Relaxed structures: NaReF6

Films of NaReF6 with (001) faces were cut to different thicknesses. Each has the bulk's composition, and bare surfaces. The in-plane lattice was held at the bulk's, and all atoms relaxed.

The (001) surface of NaReF6 (Fm-3m), 4.2 Å film, spin-polarized, relaxed in r2SCAN:
8
Lattice="5.8724 0 0 0 5.8724 0 0 0 16.7809" pbc="T T F"
F 0 0 6.535
Re 0 0 8.39
F 1.352 1.352 8.39
F 4.52 1.352 8.39
Na 2.936 2.936 8.39
F 1.352 4.52 8.39
F 4.52 4.52 8.39
F 0 0 10.246

The (001) surface of NaReF6 (Fm-3m), 4.2 Å film, spin-polarized, relaxed in PBEsol:
8
Lattice="5.921 0 0 0 5.921 0 0 0 16.7809" pbc="T T F"
F 0 0 6.533
Re 0 0 8.39
F 1.353 1.353 8.39
F 4.568 1.353 8.39
Na 2.961 2.961 8.39
F 1.353 4.568 8.39
F 4.568 4.568 8.39
F 0 0 10.248

The (001) surface of NaReF6 (Fm-3m), 8.4 Å film, spin-polarized, relaxed in r2SCAN:
16
Lattice="5.8724 0 0 0 5.8724 0 0 0 20.9677" pbc="T T F"
F 0 0 6.448
Re 0 0 8.291
F 1.347 1.347 8.318
F 4.525 1.347 8.318
F 1.347 4.525 8.318
F 4.525 4.525 8.318
Na 2.936 2.936 8.539
F 0 0 10.18
F 2.936 2.936 10.788
Na 0 0 12.429
F 1.589 1.589 12.65
F 4.283 1.589 12.65
F 1.589 4.283 12.65
F 4.283 4.283 12.65
Re 2.936 2.936 12.676
F 2.936 2.936 14.52

The (001) surface of NaReF6 (Fm-3m), 8.4 Å film, spin-polarized, relaxed in PBEsol:
16
Lattice="5.921 0 0 0 5.921 0 0 0 20.9677" pbc="T T F"
F 0 0 6.409
Re 0 0 8.259
F 1.346 1.346 8.285
F 4.575 1.346 8.285
F 1.346 4.575 8.285
F 4.575 4.575 8.285
Na 2.961 2.961 8.55
F 0 0 10.155
F 2.961 2.961 10.812
Na 0 0 12.417
F 1.615 1.615 12.683
F 4.306 1.615 12.683
Re 2.961 2.961 12.709
F 1.615 4.306 12.683
F 4.306 4.306 12.683
F 2.961 2.961 14.558

The (001) surface of NaReF6 (Fm-3m), 12.6 Å film, spin-polarized, relaxed in r2SCAN:
24
Lattice="5.8724 0 0 0 5.8724 0 0 0 25.1546" pbc="T T F"
F 0 0 6.497
Re 0 0 8.342
F 1.344 1.344 8.35
F 4.528 1.344 8.35
F 1.344 4.528 8.35
F 4.528 4.528 8.35
Na 2.936 2.936 8.483
F 0 0 10.228
F 2.936 2.936 10.657
Na 0 0 12.577
F 1.606 1.606 12.577
F 4.267 1.606 12.577
Re 2.936 2.936 12.577
F 1.606 4.267 12.577
F 4.267 4.267 12.577
F 2.936 2.936 14.498
F 0 0 14.926
Na 2.936 2.936 16.671
Re 0 0 16.812
F 1.344 1.344 16.804
F 4.528 1.344 16.804
F 1.344 4.528 16.804
F 4.528 4.528 16.804
F 0 0 18.657

The (001) surface of NaReF6 (Fm-3m), 12.6 Å film, spin-polarized, relaxed in PBEsol:
24
Lattice="5.921 0 0 0 5.921 0 0 0 25.1546" pbc="T T F"
F 0 0 6.444
Re 0 0 8.296
F 1.345 1.345 8.304
F 4.576 1.345 8.304
F 1.345 4.576 8.304
F 4.576 4.576 8.304
Na 2.961 2.961 8.467
F 0 0 10.183
F 2.961 2.961 10.682
Na 0 0 12.577
F 1.622 1.622 12.577
F 4.3 1.622 12.577
Re 2.961 2.961 12.577
F 1.622 4.3 12.577
F 4.3 4.3 12.577
F 2.961 2.961 14.473
F 0 0 14.972
Na 2.961 2.961 16.688
Re 0 0 16.859
F 1.345 1.345 16.851
F 4.576 1.345 16.851
F 1.345 4.576 16.851
F 4.576 4.576 16.851
F 0 0 18.71
